Relaxed structures from a DFT study of interstitial O in amorphous In-Zn oxide (In:Zn = 2:1)

They can include metastable forms and reference structures, such as a clean host or a free molecule. Learned potentials proposed many of the starting structures, and made any amorphous part.

A periodic cell (In48O97Zn24), relaxed in r2SCAN:
169
Lattice="13.0218 0 0 0 13.0218 0 0 0 13.0218" pbc="T T T"
Zn 5.612 10.954 0.029
In 0.818 1.732 0.104
O 5.283 2.228 0.262
O 3.778 5.162 0.273
O 2.23 7.624 0.294
In 0.034 7.718 0.359
O 2.574 10.976 0.473
O 2.87 1.07 0.553
O 10.962 8.026 0.554
Zn 3.226 9.231 0.735
Zn 9.973 6.316 0.773
Zn 12.805 4.752 0.869
Zn 7.232 8.89 0.889
O 0.406 12.86 0.945
In 7.193 2.664 0.989
O 10.892 4.438 1.053
In 5.624 5.887 1.054
O 5.153 9.295 1.128
O 6.44 12.344 1.116
O 7.374 7.012 1.2
O 0.816 3.28 1.446
O 10.309 0.118 1.469
O 11.605 10.363 1.545
In 8.486 11.875 1.454
In 2.35 12.438 1.886
In 4.061 2.102 2.009
O 0.376 6.37 1.966
O 8.483 9.856 2.114
In 2.427 6.85 2.303
In 12.078 12.154 2.398
O 8.619 2.888 2.479
In 10.496 8.796 2.523
O 4.457 6.727 2.643
O 9.966 6.572 2.673
O 2.688 8.978 2.76
O 6.034 1.953 2.858
O 6.42 4.861 2.865
O 3.237 3.712 3.023
O 3.785 0.21 3.145
Zn 9.581 1.065 3.102
In 10.34 4.191 3.094
In 7.936 6.46 3.238
In 4.871 8.864 3.213
In 5.968 12.805 3.194
O 1.044 11.609 3.356
O 8.124 12.759 3.368
In 1.219 3.445 3.618
O 12.358 8.549 3.677
O 1.049 1.362 3.788
O 5.831 10.716 3.818
In 4.591 4.937 3.947
O 6.824 8.073 3.947
O 12.337 4.503 3.971
In 12.798 6.537 4.018
In 1.118 9.669 4.003
O 10.588 2.379 4.146
In 7.288 3.233 4.14
O 11.253 12.868 4.082
O 1.891 6.533 4.324
In 7.88 10.051 4.257
O 8.778 4.874 4.442
O 9.617 8.87 4.395
Zn 12.309 1.419 4.526
Zn 2.296 0.086 4.671
O 4.34 8.847 5.292
O 5.44 3.495 5.369
O 5.77 12.909 5.403
O 4.731 6.209 5.552
O 8.841 11.37 5.641
Zn 10.758 11.849 5.636
O 8.032 1.999 5.707
O 1.482 4.057 5.654
O 11.512 6.591 5.747
In 11.195 8.699 5.732
O 12.165 10.541 5.847
In 4.836 10.921 5.834
Zn 7.727 13.018 5.826
Zn 4.943 1.625 5.923
O 1.223 8.804 5.891
O 2.728 11.515 5.91
Zn 9.583 5.883 6.028
In 6.201 7.736 5.96
O 3.055 1.207 6.118
In 2.841 7.451 6.052
In 10.113 2.314 6.227
O 12.328 2.392 6.276
In 12.558 4.551 6.427
O 6.713 9.757 6.432
O 7.854 6.571 6.519
Zn 2.088 2.687 6.812
O 10.682 0.332 6.866
O 10.441 4.334 6.939
In 0.908 10.56 7.03
In 4.852 4.8 7.088
O 9.878 8.895 7.356
Zn 12.643 1.012 7.529
Zn 7.361 2.701 7.512
Zn 2.828 12.836 7.468
In 8.411 10.47 7.554
O 5.745 1.687 7.73
O 3.142 6.082 7.693
O 0.861 12.546 7.843
O 3.326 8.818 7.878
O 7.787 12.579 7.866
O 3.636 3.396 8.016
O 5.673 7.456 8.101
O 4.908 11.2 8.066
O 9.132 2.296 8.241
O 6.522 4.373 8.3
O 0.269 5.187 8.271
Zn 5.658 9.429 8.397
O 2.369 9.716 8.527
O 1.189 2.348 8.608
In 7.422 6.346 8.563
In 9.717 0.238 8.732
In 5.923 12.914 8.758
O 12.694 10.261 8.869
In 9.774 4.168 8.986
In 2.201 4.587 8.959
O 9.441 6.213 9.094
In 10.868 9.225 9.104
O 9.849 11.132 9.097
O 3.593 0.059 9.236
Zn 5.045 2.686 9.281
O 11.753 0.884 9.352
In 3.84 7.266 9.377
O 7.319 9.903 9.379
In 12.974 12.226 9.793
Zn 2.464 1.511 9.869
O 12.105 7.745 9.913
In 3.638 10.998 9.977
In 0.834 8.983 10.139
In 12.663 5.798 10.187
In 12.802 2.526 10.286
O 1.869 7.214 10.3
O 4.597 9.051 10.315
O 6.187 1.18 10.427
O 11.365 4.088 10.352
O 3.861 5.391 10.431
O 8.532 3.656 10.643
O 7.245 6.932 10.641
O 1.619 11.05 10.621
O 9.014 0.176 10.713
O 1.203 4.214 10.781
Zn 9.372 7.201 10.81
In 8.495 10.914 10.821
Zn 7.918 1.814 10.946
O 3.865 2.521 10.862
Zn 6.439 8.673 10.881
O 9.812 9.08 10.976
O 1.051 0.956 11.141
Zn 7.644 5.215 11.51
O 4.734 11.839 11.572
O 11.916 11.84 11.644
In 4.604 0.822 11.934
In 2.324 5.862 11.927
Zn 4.627 3.951 11.982
O 9.494 5.736 12.09
O 11.745 2.071 12.236
In 10.175 3.633 12.221
O 0.044 9.385 12.16
O 7.1 9.878 12.224
O 0.092 5.946 12.312
In 10.428 0.347 12.362
In 10.977 9.957 12.549
In 0.801 11.342 12.523
O 9.411 11.391 12.652
O 8.783 2.022 12.759
O 6.489 4.439 12.796

A periodic cell (In48O97Zn24), relaxed in HSE06:
169
Lattice="13.0218 0 0 0 13.0218 0 0 0 13.0218" pbc="T T T"
Zn 5.627 10.963 0.024
In 0.813 1.728 0.125
O 3.782 5.17 0.235
O 5.28 2.198 0.273
O 2.237 7.627 0.31
In 0.055 7.711 0.341
O 2.532 10.973 0.503
O 2.85 1.078 0.589
O 10.998 8.024 0.557
Zn 10.015 6.314 0.763
Zn 3.226 9.245 0.762
Zn 12.807 4.764 0.887
Zn 7.213 8.892 0.897
O 0.388 12.857 0.94
In 7.189 2.65 0.991
O 10.888 4.436 1.059
In 5.601 5.865 1.057
O 6.467 12.328 1.128
O 7.313 7.01 1.2
O 5.149 9.315 1.155
In 8.501 11.855 1.448
O 10.303 0.104 1.454
O 0.799 3.274 1.453
O 11.567 10.363 1.55
In 2.326 12.444 1.894
In 4.067 2.074 2.024
O 0.383 6.389 1.969
O 8.482 9.848 2.112
In 2.416 6.882 2.325
In 12.069 12.14 2.389
O 8.606 2.884 2.48
In 10.499 8.784 2.524
O 4.437 6.711 2.641
O 9.925 6.606 2.654
O 2.701 8.981 2.784
O 6.036 1.936 2.858
O 6.406 4.855 2.866
O 3.245 3.684 3.036
O 3.792 0.183 3.134
Zn 9.583 1.051 3.097
In 10.333 4.172 3.093
In 7.913 6.453 3.208
In 4.886 8.857 3.226
In 5.987 12.788 3.193
O 1.021 11.587 3.331
O 8.133 12.737 3.357
In 1.215 3.432 3.611
O 12.361 8.539 3.681
O 1.053 1.36 3.805
O 5.85 10.706 3.838
O 12.329 4.508 3.938
In 4.588 4.928 3.945
In 12.8 6.531 4.022
O 6.835 8.066 3.958
In 1.109 9.664 3.989
O 10.578 2.373 4.149
In 7.286 3.231 4.132
O 11.259 12.856 4.07
In 7.891 10.054 4.248
O 1.878 6.559 4.335
O 8.774 4.88 4.412
O 9.637 8.909 4.389
Zn 12.304 1.408 4.534
Zn 2.338 0.107 4.677
O 4.359 8.846 5.296
O 5.448 3.502 5.365
O 5.774 12.908 5.395
O 4.737 6.207 5.537
O 1.445 4.051 5.634
O 8.828 11.36 5.649
Zn 10.754 11.85 5.635
O 8.034 2.01 5.703
O 11.511 6.594 5.736
In 11.183 8.694 5.733
In 4.846 10.921 5.838
Zn 7.724 13.016 5.841
Zn 4.95 1.628 5.924
O 1.253 8.844 5.876
O 12.149 10.524 5.879
O 2.753 11.53 5.91
Zn 9.571 5.864 6.019
In 2.848 7.479 6.042
In 6.21 7.735 5.966
O 3.063 1.224 6.135
In 10.113 2.309 6.229
O 12.315 2.389 6.28
In 12.549 4.542 6.433
O 7.845 6.562 6.53
O 6.706 9.749 6.461
Zn 2.082 2.704 6.813
O 10.671 0.336 6.871
O 10.442 4.325 6.939
In 0.904 10.565 7.027
In 4.845 4.82 7.074
O 9.888 8.901 7.367
Zn 7.361 2.709 7.503
Zn 2.824 12.838 7.473
Zn 12.652 1.03 7.554
In 8.417 10.468 7.558
O 5.747 1.689 7.738
O 3.143 6.116 7.668
O 0.855 12.532 7.843
O 3.3 8.842 7.883
O 7.793 12.578 7.877
O 3.619 3.435 8.002
O 5.675 7.457 8.101
O 4.914 11.223 8.072
O 9.134 2.298 8.24
O 6.497 4.377 8.289
O 0.275 5.198 8.258
Zn 5.671 9.446 8.394
O 2.371 9.733 8.517
O 1.174 2.338 8.606
In 7.407 6.333 8.564
In 9.722 0.234 8.733
In 5.931 12.92 8.751
In 2.207 4.636 8.947
O 12.694 10.255 8.877
In 9.78 4.157 8.993
O 9.414 6.183 9.091
In 10.878 9.221 9.104
O 9.852 11.127 9.097
O 3.585 0.064 9.247
Zn 5.03 2.705 9.252
O 11.764 0.872 9.364
In 3.837 7.295 9.356
O 7.338 9.912 9.383
In 12.966 12.211 9.786
Zn 2.457 1.525 9.877
O 12.122 7.735 9.894
In 3.634 11.012 9.975
In 0.829 8.995 10.14
In 12.669 5.792 10.18
In 12.806 2.529 10.293
O 11.374 4.086 10.346
O 1.892 7.265 10.313
O 4.607 9.074 10.287
O 6.205 1.135 10.433
O 3.835 5.427 10.393
O 8.544 3.644 10.647
O 7.242 6.919 10.636
O 1.614 11.062 10.621
O 9.048 0.172 10.715
O 1.206 4.241 10.748
Zn 9.358 7.183 10.8
In 8.52 10.894 10.82
Zn 7.932 1.796 10.95
O 3.899 2.519 10.851
Zn 6.447 8.675 10.867
O 9.836 9.066 10.973
O 1.053 1.006 11.167
Zn 7.646 5.202 11.526
O 4.681 11.842 11.603
O 11.928 11.838 11.643
In 4.627 0.821 11.913
In 2.338 5.888 11.905
Zn 4.625 3.917 12.014
O 9.495 5.723 12.095
O 11.726 2.072 12.233
In 10.168 3.623 12.225
O 0.044 9.388 12.163
O 7.102 9.874 12.219
O 0.118 5.944 12.307
In 10.441 0.337 12.358
In 0.8 11.344 12.518
In 10.986 9.946 12.555
O 9.423 11.375 12.642
O 8.773 2.027 12.768
O 6.486 4.42 12.813

A periodic cell (In48O97Zn24, charge -1, net moment 1 μB), relaxed in r2SCAN:
169
Lattice="13.0218 0 0 0 13.0218 0 0 0 13.0218" pbc="T T T"
In 0.8 1.753 0.107
O 5.285 2.206 0.256
O 3.776 5.152 0.258
O 2.226 7.626 0.294
In 0.029 7.725 0.359
O 2.543 10.986 0.528
O 2.851 1.086 0.557
O 10.952 8.03 0.554
Zn 3.205 9.245 0.739
Zn 9.97 6.319 0.786
Zn 12.805 4.771 0.875
Zn 7.246 8.874 0.859
In 7.188 2.659 0.987
In 5.616 5.871 1.049
O 0.381 12.897 0.976
O 10.892 4.445 1.067
O 5.146 9.278 1.092
O 6.419 12.329 1.096
O 7.367 6.998 1.194
In 8.464 11.864 1.444
O 10.293 0.103 1.472
O 0.799 3.291 1.463
O 11.627 10.365 1.522
In 2.324 12.473 1.91
In 4.064 2.108 1.999
O 0.37 6.386 1.978
O 8.49 9.841 2.092
In 2.425 6.869 2.314
In 12.059 12.148 2.413
O 8.619 2.879 2.479
In 10.518 8.8 2.527
O 4.458 6.716 2.634
O 9.964 6.593 2.685
O 2.677 8.982 2.756
O 6.036 1.953 2.851
O 6.417 4.854 2.866
O 3.241 3.71 3.025
O 3.785 0.226 3.147
Zn 9.57 1.058 3.102
In 10.352 4.179 3.099
In 7.935 6.448 3.234
In 4.903 8.864 3.163
In 5.962 12.804 3.184
O 1.02 11.613 3.361
O 8.119 12.751 3.35
In 1.221 3.444 3.622
O 12.38 8.566 3.692
O 1.059 1.357 3.791
O 5.86 10.723 3.785
O 6.853 8.071 3.939
O 12.342 4.515 3.989
In 4.587 4.935 3.965
In 12.824 6.553 4.042
O 10.603 2.363 4.137
In 7.286 3.229 4.142
In 1.148 9.693 4.051
O 11.243 12.849 4.104
In 7.889 10.058 4.246
O 1.915 6.519 4.333
O 8.789 4.859 4.429
O 9.658 8.934 4.394
Zn 12.319 1.394 4.529
Zn 2.303 0.086 4.688
O 4.366 8.854 5.179
O 5.455 3.503 5.381
O 5.767 12.908 5.384
O 4.746 6.211 5.558
O 8.831 11.374 5.648
O 8.044 1.987 5.699
O 1.487 4.03 5.653
Zn 10.761 11.82 5.662
O 11.524 6.604 5.753
In 11.211 8.711 5.751
In 4.824 10.899 5.813
Zn 7.711 13.013 5.837
Zn 4.958 1.63 5.929
O 1.236 8.794 5.917
O 12.192 10.541 5.904
O 2.72 11.503 5.881
Zn 9.616 5.878 6.002
In 6.214 7.73 5.956
O 3.075 1.194 6.132
In 2.889 7.478 6.054
In 10.122 2.295 6.223
O 12.331 2.368 6.277
In 12.571 4.529 6.428
O 6.696 9.749 6.416
O 7.91 6.596 6.479
Zn 2.124 2.681 6.82
O 10.687 0.314 6.879
O 10.452 4.321 6.922
In 4.887 4.853 7.141
In 0.937 10.531 7.12
O 9.863 8.908 7.355
Zn 12.639 0.978 7.523
Zn 7.375 2.694 7.508
Zn 2.851 12.802 7.471
In 8.368 10.464 7.555
O 5.769 1.664 7.73
O 3.094 6.037 7.68
O 3.692 8.704 7.678
O 0.879 12.564 7.865
O 7.786 12.584 7.865
O 3.677 3.398 8.013
O 4.886 11.239 8.021
O 5.737 7.323 8.091
O 9.152 2.287 8.237
O 6.596 4.368 8.271
O 0.254 5.157 8.278
Zn 5.554 9.391 8.352
In 7.499 6.336 8.538
O 1.213 2.384 8.614
In 9.717 0.227 8.742
O 2.229 9.828 8.674
In 5.921 12.888 8.767
O 12.605 10.341 8.934
In 9.799 4.156 8.98
In 2.204 4.561 8.964
O 9.499 6.207 9.096
In 10.84 9.242 9.111
O 9.779 11.123 9.112
O 3.591 0.071 9.249
Zn 5.026 2.625 9.271
In 3.761 7.302 9.314
O 11.754 0.905 9.357
O 7.237 9.908 9.352
In 12.993 12.268 9.844
Zn 2.454 1.503 9.873
O 12.1 7.774 9.893
In 3.568 10.975 9.946
In 0.825 9.041 10.13
In 12.687 5.839 10.179
In 12.8 2.562 10.276
O 1.81 7.21 10.299
O 4.563 9.025 10.322
O 6.185 1.164 10.433
O 11.373 4.117 10.363
O 3.853 5.417 10.415
O 8.543 3.657 10.636
O 7.291 6.93 10.634
O 9.005 0.189 10.716
O 1.587 11.164 10.74
O 1.208 4.231 10.793
Zn 9.382 7.187 10.82
Zn 6.405 8.639 10.834
In 8.443 10.894 10.815
Zn 7.912 1.822 10.94
O 3.864 2.516 10.864
O 9.783 9.075 10.981
O 1.031 1.021 11.145
Zn 7.64 5.21 11.501
O 4.705 11.818 11.546
O 11.884 11.863 11.686
In 4.59 0.802 11.928
Zn 4.619 3.965 11.946
In 2.329 5.882 11.915
O 9.488 5.728 12.109
O 11.727 2.084 12.243
In 10.177 3.641 12.224
O 0.018 9.382 12.156
O 7.075 9.846 12.197
O 0.078 5.952 12.32
In 10.41 0.352 12.367
In 10.948 9.961 12.539
In 0.744 11.326 12.608
O 9.372 11.386 12.64
O 8.777 2.029 12.759
O 6.482 4.428 12.783
Zn 5.596 10.938 13.017

A periodic cell (In48O97Zn24, charge -1, net moment 1 μB), relaxed in HSE06:
169
Lattice="13.0218 0 0 0 13.0218 0 0 0 13.0218" pbc="T T T"
In 0.796 1.749 0.13
O 3.775 5.16 0.225
O 5.282 2.172 0.267
O 2.234 7.628 0.311
In 0.053 7.721 0.338
O 2.829 1.095 0.596
O 10.992 8.031 0.552
O 2.507 10.984 0.552
Zn 10.018 6.321 0.776
Zn 3.205 9.258 0.768
Zn 12.806 4.784 0.892
Zn 7.222 8.877 0.869
In 7.182 2.643 0.99
O 0.365 12.891 0.971
O 10.886 4.444 1.075
In 5.59 5.849 1.054
O 5.141 9.3 1.123
O 6.445 12.313 1.109
O 7.302 6.997 1.192
In 8.478 11.844 1.434
O 10.289 0.09 1.457
O 0.783 3.287 1.47
O 11.588 10.366 1.528
In 2.304 12.476 1.916
In 4.069 2.078 2.014
O 0.375 6.405 1.978
O 8.486 9.834 2.089
In 2.413 6.898 2.337
In 12.052 12.135 2.404
O 8.605 2.868 2.482
In 10.52 8.793 2.524
O 4.437 6.699 2.634
O 9.924 6.638 2.662
O 2.689 8.985 2.78
O 6.039 1.935 2.853
O 6.404 4.848 2.865
O 3.25 3.68 3.04
O 3.793 0.196 3.135
Zn 9.57 1.039 3.098
In 10.345 4.151 3.097
In 7.915 6.443 3.199
In 4.918 8.855 3.179
In 5.981 12.785 3.185
O 1.002 11.592 3.339
O 8.128 12.72 3.338
In 1.218 3.43 3.614
O 12.381 8.557 3.694
O 1.061 1.355 3.805
O 5.877 10.712 3.809
O 12.331 4.518 3.961
In 4.588 4.923 3.962
In 12.816 6.546 4.039
O 6.866 8.063 3.951
In 1.136 9.686 4.035
O 10.592 2.35 4.141
In 7.286 3.227 4.135
O 11.251 12.834 4.094
In 7.901 10.066 4.236
O 1.894 6.546 4.343
O 8.789 4.867 4.393
O 9.678 8.984 4.386
Zn 12.314 1.38 4.537
Zn 2.345 0.104 4.691
O 4.386 8.848 5.188
O 5.468 3.511 5.375
O 5.772 12.906 5.378
O 4.746 6.208 5.544
O 1.452 4.026 5.634
O 8.048 1.999 5.696
O 11.515 6.609 5.738
O 8.816 11.365 5.662
Zn 10.758 11.819 5.665
In 11.196 8.708 5.75
In 4.834 10.895 5.822
Zn 4.965 1.633 5.927
O 1.268 8.836 5.902
O 12.177 10.522 5.939
O 2.751 11.521 5.884
Zn 7.705 13.012 5.859
Zn 9.602 5.861 5.994
In 2.892 7.499 6.042
In 6.224 7.723 5.961
O 3.082 1.214 6.142
In 10.121 2.289 6.227
O 12.319 2.365 6.279
In 12.561 4.52 6.431
O 7.892 6.566 6.496
O 6.686 9.735 6.453
Zn 2.118 2.699 6.818
O 10.676 0.318 6.887
O 10.453 4.312 6.923
In 4.873 4.875 7.129
In 0.94 10.534 7.12
O 9.87 8.913 7.366
Zn 12.644 0.996 7.546
Zn 7.375 2.7 7.5
Zn 2.845 12.812 7.471
In 8.371 10.46 7.562
O 5.768 1.668 7.733
O 3.09 6.069 7.661
O 3.678 8.725 7.675
O 0.872 12.554 7.861
O 7.788 12.583 7.882
O 3.659 3.435 7.999
O 4.897 11.257 8.031
O 5.726 7.318 8.086
O 9.152 2.292 8.236
O 6.551 4.358 8.28
O 0.257 5.169 8.262
Zn 5.567 9.404 8.353
In 7.47 6.313 8.545
O 1.202 2.383 8.614
In 9.72 0.224 8.745
O 2.231 9.839 8.671
In 5.922 12.901 8.76
In 2.205 4.6 8.949
O 12.605 10.338 8.943
In 9.807 4.147 8.987
O 9.463 6.177 9.092
In 10.851 9.24 9.108
O 9.78 11.12 9.113
Zn 5.033 2.668 9.242
O 3.585 0.076 9.254
In 3.757 7.325 9.3
O 11.767 0.897 9.37
O 7.263 9.904 9.36
In 12.986 12.257 9.835
Zn 2.454 1.52 9.877
O 12.119 7.766 9.869
In 3.563 10.988 9.937
In 0.826 9.052 10.122
In 12.694 5.836 10.17
In 12.807 2.566 10.285
O 1.83 7.251 10.31
O 4.574 9.042 10.293
O 6.208 1.131 10.433
O 11.384 4.116 10.357
O 3.832 5.446 10.385
O 8.557 3.649 10.641
O 7.281 6.913 10.633
O 9.045 0.192 10.72
O 1.583 11.186 10.733
O 3.904 2.515 10.847
O 1.209 4.261 10.762
Zn 9.365 7.171 10.809
Zn 6.411 8.64 10.826
In 8.469 10.865 10.816
Zn 7.932 1.808 10.945
O 9.812 9.06 10.978
O 1.038 1.069 11.17
Zn 7.643 5.197 11.522
O 4.661 11.825 11.568
O 11.895 11.863 11.685
In 4.622 0.805 11.9
In 2.339 5.905 11.896
Zn 4.614 3.944 11.966
O 9.49 5.717 12.114
O 11.712 2.087 12.243
In 10.172 3.632 12.228
O 0.028 9.389 12.155
O 7.074 9.844 12.194
O 0.1 5.951 12.315
In 10.425 0.343 12.364
In 10.964 9.955 12.541
In 0.75 11.335 12.594
O 9.384 11.368 12.629
O 8.769 2.038 12.77
O 6.475 4.409 12.8
Zn 5.606 10.95 13.012

A periodic cell (In48O97Zn24, charge -1, net moment 1 μB), relaxed in r2SCAN:
169
Lattice="13.0218 0 0 0 13.0218 0 0 0 13.0218" pbc="T T T"
In 0.853 1.704 0.117
O 5.297 2.21 0.248
O 3.716 5.066 0.281
O 2.134 7.624 0.296
In 12.987 7.691 0.308
Zn 3.478 9.051 0.416
O 2.921 0.994 0.523
O 2.576 10.745 0.488
O 10.905 8.072 0.589
Zn 9.895 6.356 0.807
Zn 12.783 4.729 0.877
In 5.573 6.093 0.933
In 7.175 2.764 1.029
Zn 7.282 8.954 0.955
O 0.502 12.813 0.951
O 10.862 4.453 1.076
O 6.468 12.382 1.132
O 7.477 7.065 1.226
O 5.259 9.5 1.28
O 0.823 3.267 1.446
O 10.341 0.156 1.488
In 8.514 11.931 1.497
O 11.634 10.409 1.569
In 2.476 12.285 1.826
O 0.301 6.389 1.947
In 4.051 2.074 1.994
O 8.514 9.924 2.175
In 2.358 6.968 2.296
In 12.137 12.211 2.41
O 8.616 2.918 2.519
O 4.41 6.773 2.626
In 10.506 8.84 2.556
O 9.999 6.574 2.724
O 6.436 4.893 2.816
O 6.019 1.984 2.863
O 2.673 9 2.932
O 3.25 3.659 3.048
O 3.791 0.182 3.126
Zn 9.594 1.112 3.116
In 10.317 4.227 3.121
In 7.922 6.487 3.244
In 5.973 12.831 3.214
In 4.803 8.897 3.306
O 1.123 11.676 3.377
O 8.123 12.831 3.395
In 1.229 3.497 3.631
O 12.364 8.59 3.712
O 1.027 1.425 3.823
In 4.611 4.954 3.852
O 5.804 10.746 3.853
O 12.317 4.502 3.981
In 12.703 6.545 3.966
O 6.785 8.089 3.969
In 1.077 9.766 4.12
O 11.298 12.894 4.099
O 10.573 2.41 4.186
In 7.278 3.278 4.161
O 1.819 6.429 4.249
In 7.883 10.056 4.32
O 9.627 8.868 4.428
O 8.751 4.919 4.482
Zn 2.265 0.091 4.632
Zn 12.304 1.481 4.562
O 5.439 3.54 5.363
O 4.326 8.874 5.443
O 5.793 12.959 5.424
O 4.715 6.228 5.48
O 8.934 11.431 5.621
O 8.03 2.045 5.728
O 1.467 4.106 5.673
In 11.243 8.739 5.745
Zn 10.881 11.867 5.675
Zn 7.777 0.034 5.8
O 11.497 6.613 5.752
O 12.325 10.55 5.831
Zn 4.935 1.671 5.923
In 2.81 7.365 5.866
O 1.272 8.759 5.939
In 4.879 10.968 5.885
In 6.187 7.797 6.004
O 2.755 11.518 5.951
O 3.04 1.249 6.072
Zn 9.54 5.929 6.076
In 10.113 2.345 6.268
O 12.315 2.434 6.323
O 6.812 9.817 6.341
In 12.542 4.597 6.436
O 7.783 6.57 6.589
Zn 2.071 2.724 6.812
O 10.704 0.354 6.896
O 10.423 4.381 6.966
In 4.839 4.88 7.046
In 1.054 10.469 7.183
O 9.925 8.962 7.338
Zn 2.778 12.911 7.435
Zn 7.345 2.706 7.529
In 8.472 10.555 7.528
Zn 12.672 1.032 7.559
O 3.083 6.282 7.641
O 5.704 1.735 7.752
O 0.867 12.533 7.873
O 7.791 12.648 7.851
O 3.606 3.511 7.966
O 5.579 7.548 8.095
O 4.965 11.143 8.084
O 9.121 2.334 8.258
O 6.439 4.386 8.341
O 0.272 5.207 8.28
O 1.199 2.332 8.589
In 7.314 6.39 8.633
Zn 5.804 9.445 8.613
O 2.398 9.48 8.643
In 5.905 12.939 8.746
In 9.722 0.278 8.766
O 12.652 10.313 8.884
In 9.752 4.216 9.01
In 2.216 4.697 8.963
O 9.35 6.246 9.114
In 10.84 9.261 9.13
O 9.884 11.191 9.136
O 3.6 0.061 9.191
Zn 5.06 2.838 9.254
In 3.626 7.476 9.307
O 7.483 9.92 9.296
O 11.76 0.924 9.383
In 12.956 12.257 9.834
Zn 2.486 1.539 9.85
O 12.07 7.758 9.856
In 3.546 10.975 9.876
In 0.808 9.014 10.095
In 12.672 5.835 10.198
O 4.6 9.099 10.245
In 12.823 2.572 10.297
O 3.8 5.541 10.309
O 6.205 1.139 10.445
O 11.356 4.116 10.356
O 1.735 7.183 10.356
O 9.029 0.221 10.743
O 8.513 3.666 10.659
O 7.199 6.933 10.695
O 1.584 11.121 10.663
O 3.912 2.563 10.82
O 1.22 4.218 10.77
Zn 9.307 7.236 10.832
In 8.47 10.872 10.839
Zn 7.905 1.823 10.994
O 9.81 9.096 11.011
O 1.08 1.025 11.141
Zn 6.11 8.412 11.331
Zn 7.633 5.206 11.532
O 4.66 11.817 11.539
O 11.918 11.872 11.704
In 4.605 0.813 11.885
In 2.348 5.85 11.931
Zn 4.632 3.854 12.117
O 9.48 5.759 12.106
O 12.995 9.364 12.116
In 10.178 3.659 12.237
O 7.074 9.865 12.221
O 11.754 2.094 12.256
O 0.032 5.902 12.313
In 10.432 0.376 12.371
In 10.953 10 12.582
In 0.799 11.252 12.569
O 9.374 11.417 12.672
O 8.762 2.074 12.802
O 6.464 4.498 12.846
O 4.901 7.766 12.766
Zn 5.679 11.058 12.99
